Relaxed structures from a DFT study of these cases:
- bulk tetragonal (P4mm) PbTiO3; stress-free
- bulk CsCl-type IrAl; stress-free
- a shorted capacitor of tetragonal (P4mm) PbTiO3 (001) between Ir-ended IrAl(001) electrodes; 16 cation planes thick, ending in TiO2 below and PbO above, CsCl-type IrAl strained to fit the film, abrupt single-domain model

They can include metastable forms, forms that only their symmetry keeps from distorting, and reference structures, such as a clean host or a free molecule. Many lattices were held, and may come from another functional. Learned potentials proposed many of the starting structures, and made any amorphous part.

A periodic stack of film and electrode (6 Al, 8 Ir, 24 O, 8 Pb and 8 Ti atoms), relaxed in r2SCAN+rVV10 with its third lattice vector free:
54
Lattice="3.8785 0 0 0 3.8785 0 0 1.9393 46.5913" pbc="T T T"
O 0 1.939 1.59
O 1.939 3.879 1.59
Ti 1.939 1.939 1.934
O 1.939 1.939 3.703
Pb 0 3.879 4.174
O 0 1.939 5.77
O 1.939 3.879 5.77
Ti 1.939 1.939 6.111
O 1.939 1.939 7.88
Pb 0 3.879 8.355
O 0 1.939 9.953
O 1.939 3.879 9.953
Ti 1.939 1.939 10.296
O 1.939 1.939 12.064
Pb 0 3.879 12.535
O 0 1.939 14.132
O 1.939 3.879 14.131
Ti 1.939 1.939 14.473
O 1.939 1.939 16.241
Pb 0 3.879 16.714
O 0 1.939 18.312
O 1.939 3.879 18.312
Ti 1.939 1.939 18.653
O 1.939 1.939 20.42
Pb 0 3.879 20.893
O 0 1.939 22.49
O 1.939 3.879 22.49
Ti 1.939 1.939 22.832
O 1.939 1.939 24.599
Pb 0 3.879 25.075
O 0 1.939 26.67
O 1.939 3.879 26.67
Ti 1.939 1.939 27.015
O 1.939 1.939 28.795
Pb 0 3.879 29.286
Ir 1.939 1.939 31.932
Ir 0 3.879 31.961
Al 0 1.939 33.598
Al 1.939 3.879 33.597
Ir 0 3.879 35.338
Ir 1.939 1.939 35.376
Al 0 1.939 37.055
Al 1.939 3.879 37.053
Ir 1.939 1.939 38.774
Ir 0 3.879 38.758
Al 0 1.939 40.409
Al 1.939 3.879 40.391
Ir 1.939 1.939 41.983
Ir 0 3.879 41.979
O 1.939 1.939 44.039
O 0 3.879 44.034
Ti 1.939 3.879 44.355
O 1.939 3.879 46.124
Pb 0 1.939 46.579

A periodic stack of film and electrode (6 Al, 8 Ir, 24 O, 8 Pb and 8 Ti atoms), relaxed in r2SCAN+rVV10 with its third lattice vector free:
54
Lattice="3.8785 0 0 0 3.8785 0 0 1.9393 45.1687" pbc="T T T"
O 0 1.939 1.62
O 1.939 3.879 1.618
Ti 1.939 1.939 1.896
O 1.939 1.939 3.687
Pb 0 3.879 4.071
O 0 1.939 5.72
O 1.939 3.879 5.719
Ti 1.939 1.939 6.011
O 1.939 1.939 7.804
Pb 0 3.879 8.186
O 0 1.939 9.837
O 1.939 3.879 9.836
Ti 1.939 1.939 10.128
O 1.939 1.939 11.921
Pb 0 3.879 12.305
O 0 1.939 13.955
O 1.939 3.879 13.955
Ti 1.939 1.939 14.248
O 1.939 1.939 16.04
Pb 0 3.879 16.422
O 0 1.939 18.07
O 1.939 3.879 18.07
Ti 1.939 1.939 18.361
O 1.939 1.939 20.154
Pb 0 3.879 20.538
O 0 1.939 22.187
O 1.939 3.879 22.188
Ti 1.939 1.939 22.478
O 1.939 1.939 24.273
Pb 0 3.879 24.65
O 0 1.939 26.298
O 1.939 3.879 26.301
Ti 1.939 1.939 26.588
O 1.939 1.939 28.393
Pb 0 3.879 28.716
O 0 1.939 30.279
O 1.939 3.879 30.339
Ti 1.939 1.939 30.62
Ir 0 1.939 32.502
Ir 1.939 3.879 32.507
Al 0 3.879 34.088
Al 1.939 1.939 34.151
Ir 0 1.939 35.814
Ir 1.939 3.879 35.816
Al 1.939 1.939 37.545
Al 0 3.879 37.538
Ir 0 1.939 39.254
Ir 1.939 3.879 39.278
Al 1.939 1.939 40.957
Al 0 3.879 40.955
Ir 0 1.939 42.484
Ir 1.939 3.879 42.694
O 1.939 3.879 44.676
Pb 0 1.939 45.163
